Relaxed crystal structures

Be4BN (P4/mmm), relaxed in r2SCAN:
{"group": "P4/mmm", "cell": {"a": 3.124, "c": 4.386}, "sites": [["B", "1a", 0, 0, 0], ["N", "1d", 0.5, 0.5, 0.5], ["Be", "4i", 0, 0.5, 0.2426]]}

WBe5 (F-43m), relaxed in r2SCAN:
{"group": "F-43m", "cell": {"a": 6.089}, "sites": [["W", "4a", 0, 0, 0], ["Be", "4c", 0.25, 0.25, 0.25], ["Be", "16e", 0.6277, 0.6277, 0.6277]]}

AuBe5 (F-43m), relaxed in r2SCAN:
{"group": "F-43m", "cell": {"a": 6.098}, "sites": [["Au", "4a", 0, 0, 0], ["Be", "4c", 0.25, 0.25, 0.25], ["Be", "16e", 0.6247, 0.6247, 0.6247]]}

LiBeP (P4/nmm), relaxed in r2SCAN:
{"group": "P4/nmm", "origin": 2, "cell": {"a": 3.608, "c": 6.002}, "sites": [["Be", "2a", 0.75, 0.25, 0], ["P", "2c", 0.25, 0.25, 0.217], ["Li", "2c", 0.25, 0.25, 0.6464]]}
